Relaxed surfaces of Pd9Zn9Si2 (I4mm)

Miller indices refer to the conventional cell with roughly a = 3.1 Å, c = 60.0 Å. A slab's termination, or an adsorbate's site, needn't be the most stable one. Unless it was free, the lattice is the bulk crystal's, which may come from another functional.

A (110) slab (45 Pd, 10 Si and 45 Zn atoms), relaxed in r2SCAN:
100
Lattice="4.3482 0 0 -2.1741 30.0078 0 0 0 22.9765" pbc="T T F"
Zn 0 28.529 6.948
Zn 2.174 27.148 6.957
Zn 2.174 1.446 7.075
Zn 2.174 4.402 7.061
Zn 2.174 7.333 7.069
Zn 2.174 10.278 7.051
Zn 2.174 18.325 7.05
Zn 2.174 21.263 7.069
Zn 2.174 24.21 7.066
Si 2.174 13.069 7.169
Si 2.174 15.536 7.168
Pd 0 25.718 7.213
Pd 2.174 29.947 7.224
Pd 0 2.929 7.262
Pd 0 5.862 7.274
Pd 0 8.816 7.267
Pd 0 11.856 7.288
Pd 0 16.745 7.294
Pd 0 19.785 7.272
Pd 0 22.739 7.273
Zn 0 1.433 9.324
Pd 2.174 2.928 9.31
Pd 2.174 5.873 9.314
Zn 0 7.348 9.35
Pd 2.174 8.835 9.288
Si 0 13.14 9.251
Si 0 15.462 9.258
Pd 2.174 19.769 9.289
Pd 2.174 22.733 9.314
Zn 0 24.234 9.326
Pd 2.174 25.707 9.287
Zn 0 27.154 9.301
Zn 2.174 28.516 9.315
Pd 0 29.962 9.291
Zn 0 4.391 9.351
Zn 0 10.275 9.354
Pd 2.174 11.946 9.427
Pd 2.174 16.662 9.423
Zn 0 18.328 9.358
Zn 0 21.261 9.354
Zn 2.174 1.444 11.488
Pd 0 2.915 11.488
Zn 2.174 4.395 11.488
Pd 0 5.866 11.488
Zn 2.174 7.351 11.488
Pd 0 8.819 11.488
Zn 2.174 10.234 11.488
Pd 0 11.982 11.488
Si 2.174 13.147 11.488
Si 2.174 15.46 11.488
Pd 0 16.622 11.488
Zn 2.174 18.369 11.488
Pd 0 19.79 11.488
Zn 2.174 21.257 11.488
Pd 0 22.75 11.488
Zn 2.174 24.218 11.488
Pd 0 25.687 11.488
Zn 2.174 27.11 11.488
Zn 0 28.556 11.488
Pd 2.174 29.991 11.488
Pd 2.174 11.946 13.55
Zn 0 4.391 13.625
Zn 0 7.348 13.627
Zn 0 10.275 13.623
Pd 2.174 16.662 13.554
Zn 0 18.328 13.618
Zn 0 21.261 13.623
Zn 0 1.433 13.652
Pd 2.174 2.928 13.666
Pd 2.174 5.873 13.662
Pd 2.174 8.835 13.689
Si 0 13.14 13.725
Si 0 15.462 13.719
Pd 2.174 19.769 13.687
Pd 2.174 22.733 13.662
Zn 0 24.234 13.65
Pd 2.174 25.707 13.69
Zn 0 27.154 13.675
Zn 2.174 28.516 13.661
Pd 0 29.962 13.685
Pd 0 2.929 15.714
Pd 0 5.862 15.702
Pd 0 8.816 15.709
Pd 0 11.856 15.688
Pd 0 16.745 15.682
Pd 0 19.785 15.705
Pd 0 22.739 15.703
Si 2.174 13.069 15.807
Si 2.174 15.536 15.809
Pd 0 25.718 15.763
Pd 2.174 29.947 15.752
Zn 2.174 1.446 15.901
Zn 2.174 4.402 15.915
Zn 2.174 7.333 15.907
Zn 2.174 10.278 15.925
Zn 2.174 18.325 15.926
Zn 2.174 21.263 15.908
Zn 2.174 24.21 15.911
Zn 2.174 27.148 16.019
Zn 0 28.529 16.028

A (110) slab with Pd9Zn11 beyond the crystal's formula (45 Pd, 8 Si and 47 Zn atoms), relaxed in r2SCAN:
100
Lattice="4.3482 0 0 -2.1741 30.0078 0 0 0 22.9765" pbc="T T F"
Zn 2.174 27.154 6.934
Zn 0 28.53 6.932
Zn 2.174 1.434 7.049
Zn 2.174 4.361 7.047
Si 2.174 15.746 7.026
Zn 2.174 18.392 7.042
Zn 2.174 7.297 7.057
Zn 2.174 10.228 7.084
Zn 2.174 21.297 7.069
Zn 2.174 24.239 7.056
Zn 2.174 13.29 7.232
Pd 0 25.739 7.204
Pd 2.174 29.941 7.203
Pd 0 2.901 7.254
Pd 0 5.824 7.258
Pd 0 8.766 7.269
Pd 0 16.839 7.348
Pd 0 19.829 7.288
Pd 0 22.771 7.265
Pd 0 11.689 7.402
Zn 0 1.41 9.32
Pd 2.174 2.897 9.304
Zn 0 4.355 9.344
Pd 2.174 5.824 9.298
Zn 0 7.29 9.34
Pd 2.174 8.77 9.31
Si 0 13.119 9.269
Si 0 15.451 9.276
Pd 2.174 19.801 9.3
Pd 2.174 22.769 9.31
Zn 0 24.26 9.323
Pd 2.174 25.728 9.279
Zn 0 27.163 9.299
Zn 2.174 28.513 9.298
Pd 0 29.951 9.279
Zn 0 10.2 9.414
Pd 2.174 11.892 9.433
Pd 2.174 16.655 9.414
Zn 0 18.369 9.393
Zn 0 21.303 9.354
Zn 2.174 1.422 11.488
Pd 0 2.884 11.488
Zn 2.174 4.356 11.488
Pd 0 5.816 11.488
Zn 2.174 7.276 11.488
Pd 0 8.738 11.488
Zn 2.174 10.187 11.488
Pd 0 11.975 11.488
Si 2.174 13.136 11.488
Si 2.174 15.456 11.488
Pd 0 16.638 11.488
Zn 2.174 18.385 11.488
Pd 0 19.836 11.488
Zn 2.174 21.301 11.488
Pd 0 22.782 11.488
Zn 2.174 24.249 11.488
Pd 0 25.706 11.488
Zn 2.174 27.123 11.488
Zn 0 28.557 11.488
Pd 2.174 29.973 11.488
Pd 2.174 11.892 13.543
Zn 0 4.355 13.632
Zn 0 7.29 13.636
Zn 0 10.2 13.562
Pd 2.174 16.655 13.562
Zn 0 18.369 13.583
Zn 0 21.303 13.623
Zn 0 1.41 13.657
Pd 2.174 2.897 13.673
Pd 2.174 5.824 13.678
Pd 2.174 8.77 13.667
Si 0 13.119 13.708
Si 0 15.451 13.701
Pd 2.174 19.801 13.677
Pd 2.174 22.769 13.667
Zn 0 24.26 13.654
Pd 2.174 25.728 13.697
Zn 0 27.163 13.677
Zn 2.174 28.513 13.678
Pd 0 29.951 13.697
Pd 0 11.689 15.575
Pd 0 16.839 15.629
Pd 0 2.901 15.722
Pd 0 5.824 15.718
Pd 0 8.766 15.707
Zn 2.174 13.29 15.744
Pd 0 19.829 15.689
Pd 0 22.771 15.711
Pd 0 25.739 15.772
Pd 2.174 29.941 15.774
Zn 2.174 1.434 15.927
Zn 2.174 4.361 15.929
Zn 2.174 7.297 15.92
Zn 2.174 10.228 15.893
Zn 2.174 18.392 15.935
Zn 2.174 21.297 15.908
Zn 2.174 24.239 15.92
Si 2.174 15.746 15.95
Zn 2.174 27.154 16.043
Zn 0 28.53 16.044

A (110) slab with Zn2 beyond the crystal's formula (45 Pd, 10 Si and 47 Zn atoms), relaxed in r2SCAN:
102
Lattice="4.3482 0 0 -2.1741 30.0078 0 0 0 27.3247" pbc="T T F"
Zn 2.174 10.307 7.558
Zn 0 27.144 9.123
Zn 2.174 28.518 9.117
Zn 0 1.43 9.228
Zn 0 4.364 9.239
Zn 0 7.263 9.228
Zn 0 18.352 9.221
Zn 0 21.277 9.234
Zn 0 24.214 9.23
Zn 0 10.267 9.334
Si 0 13.183 9.309
Si 0 15.608 9.326
Pd 2.174 2.902 9.439
Pd 2.174 8.741 9.425
Pd 2.174 11.984 9.409
Pd 2.174 19.803 9.446
Pd 2.174 22.748 9.442
Pd 2.174 25.719 9.381
Pd 0 29.938 9.384
Pd 2.174 5.827 9.451
Pd 2.174 16.78 9.486
Si 2.174 15.483 11.446
Zn 2.174 1.409 11.496
Pd 0 2.901 11.481
Zn 2.174 4.364 11.529
Pd 0 5.841 11.5
Zn 2.174 7.31 11.539
Pd 0 8.809 11.481
Zn 2.174 10.28 11.518
Pd 0 11.96 11.488
Si 2.174 13.162 11.486
Zn 2.174 18.351 11.542
Pd 0 19.785 11.464
Zn 2.174 21.278 11.526
Pd 0 22.744 11.484
Zn 2.174 24.24 11.497
Pd 0 25.709 11.456
Zn 2.174 27.15 11.472
Zn 0 28.507 11.479
Pd 2.174 29.949 11.459
Pd 0 16.674 11.613
Zn 0 1.423 13.662
Pd 2.174 2.889 13.662
Zn 0 4.362 13.662
Pd 2.174 5.839 13.662
Zn 0 7.33 13.662
Pd 2.174 8.822 13.662
Zn 0 10.259 13.662
Pd 2.174 11.958 13.662
Si 0 13.099 13.662
Si 0 15.436 13.662
Pd 2.174 16.633 13.662
Zn 0 18.387 13.662
Pd 2.174 19.812 13.662
Zn 0 21.275 13.662
Pd 2.174 22.762 13.662
Zn 0 24.227 13.662
Pd 2.174 25.691 13.662
Zn 0 27.109 13.662
Zn 2.174 28.546 13.662
Pd 0 29.973 13.662
Pd 0 16.674 15.712
Zn 2.174 1.409 15.829
Pd 0 2.901 15.844
Zn 2.174 4.364 15.796
Pd 0 5.841 15.824
Zn 2.174 7.31 15.785
Pd 0 8.809 15.844
Zn 2.174 10.28 15.807
Pd 0 11.96 15.836
Si 2.174 13.162 15.838
Zn 2.174 18.351 15.783
Zn 2.174 21.278 15.799
Pd 0 22.744 15.841
Zn 2.174 24.24 15.828
Zn 0 28.507 15.846
Si 2.174 15.483 15.879
Pd 0 19.785 15.861
Pd 0 25.709 15.869
Zn 2.174 27.15 15.853
Pd 2.174 29.949 15.865
Pd 2.174 16.78 17.838
Pd 2.174 2.902 17.886
Pd 2.174 5.827 17.874
Pd 2.174 8.741 17.9
Pd 2.174 11.984 17.916
Pd 2.174 19.803 17.879
Pd 2.174 22.748 17.883
Pd 2.174 25.719 17.944
Pd 0 29.938 17.941
Zn 0 10.267 17.99
Si 0 13.183 18.016
Si 0 15.608 17.999
Zn 0 1.43 18.097
Zn 0 4.364 18.086
Zn 0 7.263 18.096
Zn 0 18.352 18.104
Zn 0 21.277 18.091
Zn 0 24.214 18.095
Zn 0 27.144 18.201
Zn 2.174 28.518 18.208
Zn 2.174 10.307 19.767

A (110) slab with Pd2Si2 beyond the crystal's formula (47 Pd, 12 Si and 45 Zn atoms), relaxed in r2SCAN:
104
Lattice="4.3482 0 0 -2.1741 30.0078 0 0 0 27.3247" pbc="T T F"
Pd 0 11.659 7.58
Si 2.174 10.502 7.655
Zn 0 27.194 9.109
Zn 2.174 28.564 9.103
Zn 0 1.463 9.222
Zn 0 4.388 9.231
Zn 0 7.266 9.235
Zn 0 18.458 9.206
Zn 0 21.354 9.224
Zn 0 24.275 9.22
Pd 2.174 8.751 9.337
Si 0 13.351 9.278
Si 0 15.762 9.251
Pd 2.174 2.927 9.431
Zn 0 10.098 9.434
Pd 2.174 12.251 9.384
Pd 2.174 19.886 9.446
Pd 2.174 22.817 9.434
Pd 2.174 25.777 9.371
Pd 0 29.975 9.378
Pd 2.174 5.851 9.456
Pd 2.174 16.875 9.502
Zn 2.174 10.314 11.432
Pd 0 12.055 11.449
Pd 0 25.764 11.449
Zn 2.174 1.442 11.494
Pd 0 2.93 11.478
Zn 2.174 4.383 11.527
Pd 0 5.86 11.493
Zn 2.174 7.343 11.535
Si 2.174 15.563 11.475
Zn 2.174 18.439 11.547
Pd 0 19.859 11.465
Zn 2.174 21.355 11.526
Pd 0 22.812 11.48
Zn 2.174 24.304 11.493
Zn 2.174 27.203 11.467
Zn 0 28.549 11.475
Pd 2.174 29.988 11.455
Pd 0 8.816 11.579
Si 2.174 13.243 11.579
Pd 0 16.739 11.578
Pd 2.174 0 13.662
Zn 0 1.457 13.662
Pd 2.174 2.915 13.662
Zn 0 4.385 13.662
Pd 2.174 5.861 13.662
Zn 0 7.309 13.662
Pd 2.174 8.879 13.662
Zn 0 10.351 13.662
Pd 2.174 11.973 13.662
Si 0 13.184 13.662
Si 0 15.526 13.662
Pd 2.174 16.735 13.662
Zn 0 18.453 13.662
Pd 2.174 19.891 13.662
Zn 0 21.347 13.662
Pd 2.174 22.833 13.662
Zn 0 24.29 13.662
Pd 2.174 25.749 13.662
Zn 0 27.159 13.662
Zn 2.174 28.59 13.662
Pd 0 8.816 15.746
Si 2.174 13.243 15.745
Pd 0 16.739 15.747
Zn 2.174 1.442 15.831
Pd 0 2.93 15.847
Zn 2.174 4.383 15.798
Pd 0 5.86 15.832
Zn 2.174 7.343 15.79
Zn 2.174 18.439 15.777
Zn 2.174 21.355 15.799
Pd 0 22.812 15.845
Zn 2.174 24.304 15.831
Zn 2.174 10.314 15.893
Pd 0 12.055 15.876
Si 2.174 15.563 15.85
Pd 0 19.859 15.86
Pd 0 25.764 15.875
Zn 2.174 27.203 15.858
Zn 0 28.549 15.85
Pd 2.174 29.988 15.87
Pd 2.174 16.875 17.822
Pd 2.174 2.927 17.894
Pd 2.174 5.851 17.869
Zn 0 10.098 17.891
Pd 2.174 12.251 17.94
Pd 2.174 19.886 17.878
Pd 2.174 22.817 17.891
Pd 0 29.975 17.947
Pd 2.174 8.751 17.988
Si 0 13.351 18.047
Pd 2.174 25.777 17.954
Zn 0 1.463 18.103
Zn 0 4.388 18.094
Zn 0 7.266 18.089
Si 0 15.762 18.074
Zn 0 18.458 18.119
Zn 0 21.354 18.1
Zn 0 24.275 18.105
Zn 0 27.194 18.216
Zn 2.174 28.564 18.221
Si 2.174 10.502 19.67
Pd 0 11.659 19.745

A (110) slab with Si4Zn36 beyond the crystal's formula (27 Pd, 10 Si and 63 Zn atoms), relaxed in r2SCAN:
100
Lattice="4.3482 0 0 -2.1741 30.0078 0 0 0 22.9765" pbc="T T F"
Zn 4.062 0.027 6.98
Zn 4.062 2.919 7.011
Zn -0.305 5.866 7.031
Zn -0.352 8.822 7.04
Zn -0.437 11.767 7.002
Zn -0.438 16.868 6.996
Zn -0.36 19.791 7.028
Zn -0.317 22.727 7.005
Zn -0.292 25.619 6.984
Zn 1.879 27.108 6.972
Zn -0.293 28.551 6.972
Zn 1.893 1.479 7.104
Zn 1.884 4.385 7.127
Zn 1.847 7.334 7.139
Zn 1.802 18.394 7.149
Zn 1.845 21.281 7.131
Zn 1.873 24.151 7.097
Zn 1.808 10.238 7.167
Si 1.698 13.02 7.169
Si 1.696 15.614 7.169
Zn 0.183 1.437 9.327
Pd 2.367 2.896 9.338
Zn 0.183 4.374 9.316
Pd 2.371 5.852 9.321
Zn 0.196 7.321 9.324
Si 0.378 13.129 9.26
Si 0.379 15.488 9.258
Zn 0.203 21.286 9.314
Pd 2.379 22.761 9.339
Zn 0.191 24.225 9.329
Pd 2.37 25.718 9.259
Zn 0.189 27.13 9.25
Zn -1.986 28.533 9.251
Pd 0.193 29.946 9.271
Pd 2.4 8.822 9.356
Zn 0.247 10.262 9.36
Pd 2.563 11.965 9.402
Pd 2.566 16.655 9.399
Zn 0.254 18.356 9.357
Pd 2.407 19.791 9.354
Zn 2.373 1.407 11.488
Pd 0.205 2.914 11.488
Zn 2.379 4.377 11.488
Pd 0.21 5.842 11.488
Zn 2.389 7.31 11.488
Pd 0.226 8.797 11.488
Zn 2.393 10.273 11.488
Pd 0.212 11.988 11.488
Si 2.343 13.161 11.488
Si 2.344 15.462 11.488
Pd 0.214 16.636 11.488
Zn 2.396 18.344 11.488
Pd 0.23 19.812 11.488
Zn 2.392 21.295 11.488
Pd 0.212 22.753 11.488
Zn 2.379 24.256 11.488
Pd 0.204 25.724 11.488
Zn 2.375 27.119 11.488
Zn 0.2 28.54 11.488
Pd -1.973 29.946 11.488
Zn 0.183 1.437 13.65
Pd 2.367 2.896 13.639
Pd 2.4 8.822 13.621
Zn 0.247 10.262 13.616
Pd 2.563 11.965 13.575
Pd 2.566 16.655 13.577
Zn 0.254 18.356 13.619
Pd 2.407 19.791 13.622
Pd 2.379 22.761 13.638
Zn 0.191 24.225 13.647
Zn 0.183 4.374 13.661
Pd 2.371 5.852 13.655
Zn 0.196 7.321 13.652
Si 0.378 13.129 13.716
Si 0.379 15.488 13.718
Zn 0.203 21.286 13.662
Pd 2.37 25.718 13.718
Zn 0.189 27.13 13.726
Zn -1.986 28.533 13.725
Pd 0.193 29.946 13.706
Zn 1.884 4.385 15.85
Zn 1.847 7.334 15.838
Zn 1.808 10.238 15.809
Si 1.698 13.02 15.807
Si 1.696 15.614 15.807
Zn 1.802 18.394 15.828
Zn 1.845 21.281 15.845
Zn 1.893 1.479 15.873
Zn -0.305 5.866 15.945
Zn -0.352 8.822 15.937
Zn -0.36 19.791 15.948
Zn 1.873 24.151 15.879
Zn 4.062 0.027 15.997
Zn 4.062 2.919 15.966
Zn -0.437 11.767 15.974
Zn -0.438 16.868 15.98
Zn -0.317 22.727 15.972
Zn -0.292 25.619 15.993
Zn 1.879 27.108 16.005
Zn -0.293 28.551 16.004

A (110) slab with Pd7Si2Zn9 beyond the crystal's formula (43 Pd, 10 Si and 45 Zn atoms), relaxed in r2SCAN:
98
Lattice="4.3482 0 0 -2.1741 30.0078 0 0 0 22.9765" pbc="T T F"
Zn 2.174 26.923 6.897
Zn 2.174 10.305 7.042
Zn 2.174 18.315 7.03
Zn 2.174 4.463 7.07
Zn 2.174 7.368 7.067
Si 2.174 15.537 7.15
Zn 2.174 21.232 7.058
Zn 2.174 24.133 7.066
Zn 2.174 1.561 7.233
Si 2.174 13.079 7.167
Pd 0 25.64 7.239
Zn 0 28.345 7.16
Pd 0 3.026 7.32
Pd 0 5.913 7.283
Pd 0 8.848 7.259
Pd 0 11.874 7.277
Pd 0 16.74 7.277
Pd 0 19.766 7.265
Pd 0 22.696 7.282
Zn 2.174 28.581 9.073
Si 0 13.15 9.247
Si 0 15.468 9.248
Pd 0 29.967 9.22
Zn 0 1.393 9.288
Pd 2.174 5.907 9.32
Zn 0 7.389 9.348
Pd 2.174 8.869 9.283
Pd 2.174 19.748 9.284
Pd 2.174 22.704 9.322
Zn 0 24.199 9.344
Pd 2.174 25.685 9.314
Pd 2.174 2.949 9.369
Zn 0 4.439 9.392
Zn 0 10.303 9.35
Pd 2.174 11.961 9.423
Pd 2.174 16.655 9.414
Zn 0 18.313 9.352
Zn 0 21.233 9.359
Zn 0 27.129 9.386
Zn 2.174 1.405 11.488
Pd 0 2.906 11.488
Zn 2.174 4.438 11.488
Pd 0 5.917 11.488
Zn 2.174 7.392 11.488
Pd 0 8.851 11.488
Zn 2.174 10.261 11.488
Pd 0 11.999 11.488
Si 2.174 13.158 11.488
Si 2.174 15.466 11.488
Pd 0 16.622 11.488
Zn 2.174 18.353 11.488
Pd 0 19.766 11.488
Zn 2.174 21.225 11.488
Pd 0 22.725 11.488
Zn 2.174 24.195 11.488
Pd 0 25.678 11.488
Zn 2.174 27.18 11.488
Zn 0 28.611 11.488
Pd 2.174 29.955 11.488
Pd 2.174 2.949 13.608
Zn 0 4.439 13.584
Zn 0 7.389 13.628
Zn 0 10.303 13.626
Pd 2.174 11.961 13.553
Pd 2.174 16.655 13.563
Zn 0 18.313 13.624
Zn 0 21.233 13.617
Zn 0 24.199 13.632
Zn 0 27.129 13.59
Zn 0 1.393 13.689
Pd 2.174 5.907 13.656
Pd 2.174 8.869 13.693
Si 0 13.15 13.729
Si 0 15.468 13.728
Pd 2.174 19.748 13.692
Pd 2.174 22.704 13.655
Pd 2.174 25.685 13.662
Pd 0 29.967 13.756
Zn 2.174 28.581 13.904
Zn 2.174 1.561 15.743
Pd 0 3.026 15.656
Pd 0 5.913 15.693
Pd 0 8.848 15.717
Pd 0 11.874 15.699
Pd 0 16.74 15.7
Pd 0 19.766 15.711
Pd 0 22.696 15.695
Pd 0 25.64 15.738
Si 2.174 13.079 15.81
Si 2.174 15.537 15.827
Zn 0 28.345 15.816
Zn 2.174 4.463 15.907
Zn 2.174 7.368 15.91
Zn 2.174 10.305 15.935
Zn 2.174 18.315 15.946
Zn 2.174 21.232 15.918
Zn 2.174 24.133 15.91
Zn 2.174 26.923 16.08

A (110) slab with Pd18Si22 beyond the crystal's formula (45 Pd, 28 Si and 27 Zn atoms), relaxed in r2SCAN:
100
Lattice="4.3482 0 0 -2.1741 30.0078 0 0 0 22.9765" pbc="T T F"
Pd 0 25.766 7.045
Si 0 28.597 7.035
Pd 0 2.839 7.091
Pd 0 5.833 7.126
Pd 0 8.796 7.143
Pd 0 19.827 7.139
Pd 0 22.818 7.086
Si 2.174 27.064 7.057
Pd 2.174 29.922 7.053
Si 2.174 1.483 7.175
Si 2.174 4.349 7.222
Si 2.174 7.265 7.211
Si 2.174 10.255 7.232
Pd 0 11.725 7.157
Si 2.174 13.036 7.244
Si 2.174 15.578 7.228
Pd 0 16.882 7.159
Si 2.174 18.364 7.24
Si 2.174 21.365 7.217
Si 2.174 24.184 7.182
Si 0 13.119 9.112
Si 0 15.502 9.122
Pd 2.174 8.815 9.242
Pd 2.174 19.817 9.239
Pd 2.174 25.758 9.208
Pd 0 29.913 9.189
Zn 0 1.41 9.308
Pd 2.174 2.854 9.275
Zn 0 4.338 9.293
Pd 2.174 5.827 9.253
Zn 0 7.299 9.311
Zn 0 21.327 9.299
Pd 2.174 22.803 9.284
Zn 0 24.258 9.295
Zn 0 27.142 9.3
Zn 2.174 28.534 9.3
Zn 0 10.243 9.373
Zn 0 18.38 9.362
Pd 2.174 11.913 9.487
Pd 2.174 16.703 9.475
Zn 2.174 1.388 11.488
Pd 0 2.907 11.488
Zn 2.174 4.351 11.488
Pd 0 5.82 11.488
Zn 2.174 7.296 11.488
Pd 0 8.752 11.488
Zn 2.174 10.194 11.488
Pd 0 12.042 11.488
Si 2.174 13.175 11.488
Si 2.174 15.456 11.488
Pd 0 16.601 11.488
Zn 2.174 18.422 11.488
Pd 0 19.849 11.488
Zn 2.174 21.312 11.488
Pd 0 22.774 11.488
Zn 2.174 24.283 11.488
Pd 0 25.705 11.488
Zn 2.174 27.127 11.488
Zn 0 28.557 11.488
Pd 2.174 29.972 11.488
Pd 2.174 11.913 13.489
Pd 2.174 16.703 13.502
Zn 0 10.243 13.604
Zn 0 18.38 13.614
Zn 0 1.41 13.669
Pd 2.174 2.854 13.702
Zn 0 4.338 13.684
Pd 2.174 5.827 13.724
Zn 0 7.299 13.665
Pd 2.174 8.815 13.734
Pd 2.174 19.817 13.737
Zn 0 21.327 13.678
Pd 2.174 22.803 13.693
Zn 0 24.258 13.682
Zn 0 27.142 13.676
Zn 2.174 28.534 13.676
Pd 2.174 25.758 13.769
Pd 0 29.913 13.787
Si 0 13.119 13.865
Si 0 15.502 13.855
Si 2.174 10.255 15.744
Si 2.174 13.036 15.733
Si 2.174 15.578 15.749
Si 2.174 18.364 15.737
Si 2.174 1.483 15.801
Si 2.174 4.349 15.755
Si 2.174 7.265 15.766
Pd 0 8.796 15.833
Pd 0 11.725 15.819
Pd 0 16.882 15.818
Pd 0 19.827 15.837
Si 2.174 21.365 15.759
Si 2.174 24.184 15.794
Pd 0 2.839 15.886
Pd 0 5.833 15.851
Pd 0 22.818 15.89
Pd 0 25.766 15.932
Si 2.174 27.064 15.92
Si 0 28.597 15.941
Pd 2.174 29.922 15.924

A (110) slab with Pd3Si2Zn5 beyond the crystal's formula (48 Pd, 12 Si and 50 Zn atoms), relaxed in r2SCAN:
110
Lattice="4.3482 0 0 -2.1741 30.0078 0 0 0 25.1506" pbc="T T F"
Zn 2.174 18.322 7.028
Zn 2.174 26.911 7.009
Zn 2.174 10.331 7.08
Si 2.174 15.52 7.148
Zn 2.174 21.24 7.093
Zn 2.174 24.151 7.104
Pd 0 11.873 7.233
Si 2.174 13.086 7.178
Pd 0 16.772 7.215
Zn 0 28.284 7.22
Zn 2.174 7.449 7.313
Pd 0 8.9 7.287
Pd 0 19.772 7.265
Pd 0 22.709 7.336
Pd 0 25.63 7.395
Zn 2.174 29.213 8.227
Si 0 15.445 9.128
Zn 0 1.574 9.227
Zn 0 4.384 9.202
Zn 0 7.246 9.214
Si 0 13.136 9.179
Zn 0 10.311 9.349
Zn 0 18.286 9.318
Pd 2.174 19.707 9.299
Pd 2.174 22.663 9.348
Pd 0 29.997 9.332
Pd 2.174 5.856 9.36
Pd 2.174 8.862 9.382
Pd 2.174 16.575 9.443
Zn 0 21.2 9.379
Pd 2.174 25.609 9.365
Pd 2.174 2.966 9.466
Pd 2.174 11.97 9.465
Zn 0 24.169 9.461
Zn 0 27.191 9.472
Pd 0 16.592 11.343
Zn 2.174 27.262 11.285
Pd 0 5.882 11.449
Pd 0 8.796 11.425
Pd 0 11.977 11.388
Pd 2.174 30.001 11.384
Zn 2.174 1.44 11.546
Pd 0 2.942 11.483
Zn 2.174 4.428 11.548
Zn 2.174 7.344 11.521
Zn 2.174 18.263 11.514
Pd 0 19.706 11.492
Zn 2.174 21.174 11.471
Pd 0 22.673 11.534
Zn 2.174 24.177 11.488
Zn 2.174 10.269 11.583
Si 2.174 13.134 11.607
Si 2.174 15.455 11.631
Pd 0 25.743 11.589
Zn 0 28.615 11.574
Si 0 13.134 13.544
Si 0 15.455 13.519
Zn 0 1.44 13.605
Zn 0 4.428 13.603
Zn 0 7.344 13.63
Zn 0 10.269 13.568
Zn 0 18.263 13.637
Pd 2.174 22.673 13.616
Pd 2.174 25.743 13.561
Zn 2.174 28.615 13.576
Pd 2.174 2.942 13.668
Pd 2.174 5.882 13.702
Pd 2.174 8.796 13.726
Pd 2.174 19.706 13.659
Zn 0 21.174 13.679
Zn 0 24.177 13.663
Pd 2.174 11.977 13.763
Pd 2.174 16.592 13.808
Pd 0 30.001 13.767
Zn 0 27.262 13.866
Pd 0 2.966 15.684
Pd 0 11.97 15.685
Pd 0 16.575 15.707
Zn 2.174 24.169 15.69
Zn 2.174 27.191 15.678
Pd 0 5.856 15.79
Pd 0 8.862 15.769
Zn 2.174 10.311 15.801
Zn 2.174 18.286 15.833
Zn 2.174 21.2 15.772
Pd 0 22.663 15.803
Pd 0 25.609 15.786
Pd 2.174 29.997 15.818
Zn 2.174 1.574 15.924
Zn 2.174 4.384 15.949
Zn 2.174 7.246 15.937
Pd 0 19.707 15.851
Si 2.174 13.136 15.971
Si 2.174 15.445 16.022
Zn 0 29.213 16.923
Zn 0 7.449 17.837
Pd 2.174 22.709 17.815
Pd 2.174 25.63 17.756
Pd 2.174 8.9 17.864
Pd 2.174 11.873 17.918
Pd 2.174 16.772 17.936
Pd 2.174 19.772 17.886
Zn 2.174 28.284 17.931
Si 0 13.086 17.973
Si 0 15.52 18.002
Zn 0 24.151 18.046
Zn 0 10.331 18.071
Zn 0 18.322 18.122
Zn 0 21.24 18.057
Zn 0 26.911 18.141

A (110) slab with Pd2Zn6 beyond the crystal's formula (47 Pd, 10 Si and 51 Zn atoms), relaxed in r2SCAN:
108
Lattice="4.3482 0 0 -2.1741 30.0078 0 0 0 27.3247" pbc="T T F"
Zn 2.174 27.005 6.953
Zn 2.174 24.257 7.342
Zn 0 28.4 7.269
Pd 0 25.746 7.373
Zn 2.174 28.775 8.932
Zn 0 1.559 9.208
Zn 0 4.447 9.216
Zn 0 7.362 9.221
Zn 0 10.29 9.208
Zn 0 18.275 9.216
Zn 0 21.171 9.21
Pd 2.174 0.045 9.331
Si 0 13.053 9.327
Si 0 15.514 9.317
Zn 0 24.069 9.277
Pd 2.174 2.988 9.433
Pd 2.174 5.898 9.433
Pd 2.174 8.835 9.423
Pd 2.174 19.731 9.438
Pd 2.174 22.647 9.362
Pd 2.174 25.685 9.401
Pd 2.174 11.856 9.46
Pd 2.174 16.706 9.459
Zn 0 27.198 9.495
Pd 0 0.009 11.427
Si 2.174 13.123 11.437
Si 2.174 15.44 11.437
Zn 2.174 1.491 11.494
Pd 0 2.974 11.484
Zn 2.174 4.436 11.524
Pd 0 5.902 11.476
Zn 2.174 7.372 11.513
Pd 0 8.846 11.453
Zn 2.174 10.276 11.523
Zn 2.174 18.285 11.529
Pd 0 19.722 11.467
Zn 2.174 21.214 11.517
Pd 0 22.682 11.481
Zn 2.174 24.164 11.507
Pd 0 25.629 11.497
Zn 2.174 27.201 11.453
Zn 0 28.633 11.542
Pd 0 11.933 11.592
Pd 0 16.627 11.587
Pd 2.174 0.054 13.662
Zn 0 1.49 13.662
Pd 2.174 2.966 13.662
Zn 0 4.436 13.662
Pd 2.174 5.901 13.662
Zn 0 7.369 13.662
Pd 2.174 8.828 13.662
Zn 0 10.234 13.662
Pd 2.174 11.965 13.662
Si 0 13.128 13.662
Si 0 15.437 13.662
Pd 2.174 16.598 13.662
Zn 0 18.323 13.662
Pd 2.174 19.741 13.662
Zn 0 21.211 13.662
Pd 2.174 22.692 13.662
Zn 0 24.16 13.662
Pd 2.174 25.697 13.662
Zn 0 27.107 13.662
Zn 2.174 28.61 13.662
Pd 0 11.933 15.732
Pd 0 16.627 15.738
Zn 2.174 1.491 15.83
Pd 0 2.974 15.841
Zn 2.174 4.436 15.801
Pd 0 5.902 15.848
Zn 2.174 7.372 15.812
Zn 2.174 10.276 15.802
Zn 2.174 18.285 15.796
Zn 2.174 21.214 15.808
Pd 0 22.682 15.843
Zn 2.174 24.164 15.818
Pd 0 25.629 15.827
Zn 0 28.633 15.782
Pd 0 0.009 15.898
Pd 0 8.846 15.872
Si 2.174 13.123 15.888
Si 2.174 15.44 15.888
Pd 0 19.722 15.857
Zn 2.174 27.201 15.871
Zn 0 27.198 17.829
Pd 2.174 2.988 17.892
Pd 2.174 5.898 17.891
Pd 2.174 8.835 17.902
Pd 2.174 11.856 17.864
Pd 2.174 16.706 17.865
Pd 2.174 19.731 17.887
Pd 2.174 25.685 17.923
Pd 2.174 0.045 17.993
Si 0 13.053 17.997
Si 0 15.514 18.008
Pd 2.174 22.647 17.963
Zn 0 24.069 18.048
Zn 0 1.559 18.117
Zn 0 4.447 18.108
Zn 0 7.362 18.104
Zn 0 10.29 18.117
Zn 0 18.275 18.109
Zn 0 21.171 18.115
Zn 2.174 28.775 18.392
Zn 2.174 24.257 19.983
Pd 0 25.746 19.952
Zn 0 28.4 20.056
Zn 2.174 27.005 20.372
